Relaxed structures from a DFT study of atomic H adsorbed on Si0.5Ge0.5(100), with OH on each dimer's Si and H on its Ge, on alternate sides of the row

They can include metastable forms and reference structures, such as a clean host or a free molecule. Learned potentials proposed many of the starting structures, and made any amorphous part.

A slab (Ge28H25O4Si28, net moment 1 μB), relaxed in r2SCAN+rVV10 with the first 32 atoms held:
85
Lattice="11.0667 0 0 0 11.0667 0 0 0 28" pbc="T T F"
H 3.598 0.842 5.015
H 9.121 0.841 5.006
H 4.704 1.916 5.021
H 10.257 1.954 5.036
H 0.807 3.582 5.037
H 6.372 3.599 5.017
H 1.93 4.685 5.029
H 7.483 4.721 5.046
H 9.133 6.326 5.044
H 3.584 6.371 5
H 4.724 7.489 5.036
H 10.237 7.505 5.044
H 0.831 9.102 5.049
H 6.342 9.119 5.042
H 1.928 10.234 5.017
H 7.467 10.225 5.018
Ge 2.767 0 5.959
Ge 8.3 0 5.959
Si 0 2.767 5.959
Ge 5.533 2.767 5.959
Ge 2.767 5.533 5.959
Si 8.3 5.533 5.959
Si 0 8.3 5.959
Si 5.533 8.3 5.959
Si 1.383 1.383 7.343
Ge 6.917 1.383 7.343
Si 4.15 4.15 7.343
Ge 9.683 4.15 7.343
Si 1.383 6.917 7.343
Si 6.917 6.917 7.343
Ge 4.15 9.683 7.343
Ge 9.683 9.683 7.343
Si 2.722 2.809 8.675
Si 0.05 5.514 8.704
Ge 5.55 5.524 8.722
Ge 2.739 8.282 8.741
Si 8.255 8.306 8.69
Si 5.547 11.05 8.713
Ge 0.007 0.028 8.76
Ge 8.328 2.754 8.786
Ge 4.114 1.385 9.986
Ge 9.662 6.903 9.989
Si 1.367 4.132 10.134
Si 6.955 4.178 10.097
Si 1.379 9.678 10.093
Si 9.726 1.405 10.188
Ge 4.157 6.911 10.183
Ge 6.904 9.671 10.167
Ge 5.537 2.775 11.372
Si 8.317 5.568 11.411
Ge 11.018 8.295 11.422
Si 2.77 11.047 11.362
Ge 8.347 0.027 11.595
Si 0.033 2.749 11.554
Ge 2.739 5.505 11.594
Si 5.51 8.297 11.601
Si 1.457 1.291 12.809
Si 6.943 6.854 12.833
Si 4.08 9.75 12.833
Ge 6.838 1.429 12.927
Ge 4.21 4.076 12.943
Ge 9.655 4.201 12.863
Ge 1.306 6.967 12.945
Si 9.757 9.662 12.912
Si 5.017 0.417 14.099
Ge 3.28 2.147 14.123
Si 6.031 5.084 14.118
Ge 2.254 8.886 14.13
Si 0.493 10.622 14.087
Ge 7.765 3.327 14.153
Ge 8.354 8.227 14.171
Si 0 5.488 14.278
O 0.972 4.357 15.009
H 7.544 8.984 15.246
H 10.286 6.231 15.315
H 1.728 4.673 15.511
O 0.023 0.024 15.607
H 2.894 2.436 15.587
H 8.159 2.984 15.604
O 5.533 5.521 15.642
H 2.658 8.548 15.575
O 5.369 10.948 15.63
H 0.536 0.731 16.009
H 6.072 6.17 16.102
H 5.942 0.441 16.161

A slab (Ge28H25O4Si28, net moment 1 μB), relaxed in r2SCAN+rVV10 with the first 32 atoms held:
85
Lattice="11.0667 0 0 0 11.0667 0 0 0 28" pbc="T T F"
H 3.598 0.842 5.015
H 9.121 0.841 5.006
H 4.704 1.916 5.021
H 10.257 1.954 5.036
H 0.807 3.582 5.037
H 6.372 3.599 5.017
H 1.93 4.685 5.029
H 7.483 4.721 5.046
H 9.133 6.326 5.044
H 3.584 6.371 5
H 4.724 7.489 5.036
H 10.237 7.505 5.044
H 0.831 9.102 5.049
H 6.342 9.119 5.042
H 1.928 10.234 5.017
H 7.467 10.225 5.018
Ge 2.767 0 5.959
Ge 8.3 0 5.959
Si 0 2.767 5.959
Ge 5.533 2.767 5.959
Ge 2.767 5.533 5.959
Si 8.3 5.533 5.959
Si 0 8.3 5.959
Si 5.533 8.3 5.959
Si 1.383 1.383 7.343
Ge 6.917 1.383 7.343
Si 4.15 4.15 7.343
Ge 9.683 4.15 7.343
Si 1.383 6.917 7.343
Si 6.917 6.917 7.343
Ge 4.15 9.683 7.343
Ge 9.683 9.683 7.343
Si 2.739 2.803 8.674
Si 0.035 5.521 8.704
Ge 5.534 5.532 8.722
Ge 2.754 8.276 8.742
Si 8.264 8.287 8.688
Si 5.541 11.064 8.714
Ge -0.001 0.043 8.759
Ge 8.335 2.737 8.788
Ge 4.138 1.41 10.024
Ge 9.644 6.883 10.028
Si 1.373 4.136 10.098
Si 6.935 4.16 10.062
Si 1.395 9.699 10.056
Ge 6.901 9.664 10.126
Si 9.719 1.396 10.227
Ge 4.162 6.915 10.22
Ge 5.565 2.814 11.43
Si 8.245 5.51 11.414
Ge 11.048 8.327 11.375
Si 2.766 11.063 11.357
Si 0.064 2.776 11.54
Ge 2.711 5.485 11.595
Si 5.544 8.326 11.606
Ge 8.335 11.029 11.596
Si 1.45 1.301 12.81
Si 6.962 6.876 12.846
Si 4.073 9.759 12.82
Ge 6.842 1.383 12.93
Ge 9.671 4.214 12.852
Ge 1.291 6.982 12.925
Si 9.763 9.615 12.915
Ge 4.192 4.106 12.967
Si 4.994 0.415 14.11
Ge 3.262 2.168 14.139
Si 10.539 6.033 14.142
Ge 8.799 7.78 14.12
Ge 2.241 8.894 14.104
Si 0.485 10.615 14.066
Si 5.547 5.605 14.242
Ge 8.3 2.789 14.263
O 4.466 6.595 15.022
H 9.226 1.894 15.125
H 6.366 4.847 15.238
H 4.809 7.381 15.458
H 2.827 2.481 15.586
H 8.381 8.146 15.555
H 2.603 8.602 15.57
O 5.356 10.891 15.621
O 0.051 11.022 15.617
O 10.899 5.494 15.667
H 0.583 0.631 16.045
H 5.899 0.382 16.184
H 0.413 6.05 16.195

A slab (Ge28H25O4Si28, net moment 1 μB), relaxed in r2SCAN+rVV10 with the first 32 atoms held:
85
Lattice="11.0667 0 0 0 11.0667 0 0 0 28" pbc="T T F"
H 3.598 0.842 5.015
H 9.121 0.841 5.006
H 4.704 1.916 5.021
H 10.257 1.954 5.036
H 0.807 3.582 5.037
H 6.372 3.599 5.017
H 1.93 4.685 5.029
H 7.483 4.721 5.046
H 9.133 6.326 5.044
H 3.584 6.371 5
H 4.724 7.489 5.036
H 10.237 7.505 5.044
H 0.831 9.102 5.049
H 6.342 9.119 5.042
H 1.928 10.234 5.017
H 7.467 10.225 5.018
Ge 2.767 0 5.959
Ge 8.3 0 5.959
Si 0 2.767 5.959
Ge 5.533 2.767 5.959
Ge 2.767 5.533 5.959
Si 8.3 5.533 5.959
Si 0 8.3 5.959
Si 5.533 8.3 5.959
Si 1.383 1.383 7.343
Ge 6.917 1.383 7.343
Si 4.15 4.15 7.343
Ge 9.683 4.15 7.343
Si 1.383 6.917 7.343
Si 6.917 6.917 7.343
Ge 4.15 9.683 7.343
Ge 9.683 9.683 7.343
Si 2.723 2.808 8.674
Si 0.051 5.513 8.705
Ge 5.55 5.524 8.722
Ge 2.739 8.281 8.741
Si 8.255 8.306 8.689
Si 5.548 11.049 8.715
Ge 0.006 0.029 8.759
Ge 8.327 2.756 8.786
Ge 4.117 1.387 9.988
Ge 9.661 6.902 9.988
Si 1.369 4.129 10.134
Si 6.952 4.178 10.098
Si 1.378 9.678 10.091
Si 9.724 1.405 10.187
Ge 4.158 6.91 10.183
Ge 6.906 9.67 10.168
Ge 5.532 2.783 11.379
Si 8.312 5.57 11.41
Ge 11.014 8.299 11.42
Si 2.769 11.049 11.359
Ge 8.348 0.028 11.595
Si 0.032 2.747 11.552
Ge 2.746 5.497 11.595
Si 5.515 8.291 11.602
Si 1.457 1.289 12.811
Si 6.945 6.853 12.845
Si 4.088 9.753 12.825
Ge 6.836 1.428 12.927
Ge 9.663 4.21 12.857
Ge 1.309 6.968 12.93
Si 9.753 9.662 12.917
Ge 4.217 4.088 12.963
Si 5.01 0.422 14.1
Ge 3.277 2.156 14.122
Si 6.068 5.067 14.143
Ge 2.266 8.877 14.114
Si 0.503 10.605 14.083
Ge 7.785 3.314 14.152
Ge 8.357 8.225 14.18
Si 0.011 5.509 14.275
O 1.143 4.539 15.006
H 10.261 6.209 15.313
H 7.554 8.981 15.257
H 2.882 2.426 15.588
H 8.18 2.974 15.603
H 0.827 3.83 15.573
H 2.664 8.544 15.566
O 0.043 11.041 15.621
O 5.351 10.95 15.633
O 5.781 5.438 15.732
H 5.107 6.099 15.913
H 0.754 0.197 16.228
H 5.931 0.435 16.164
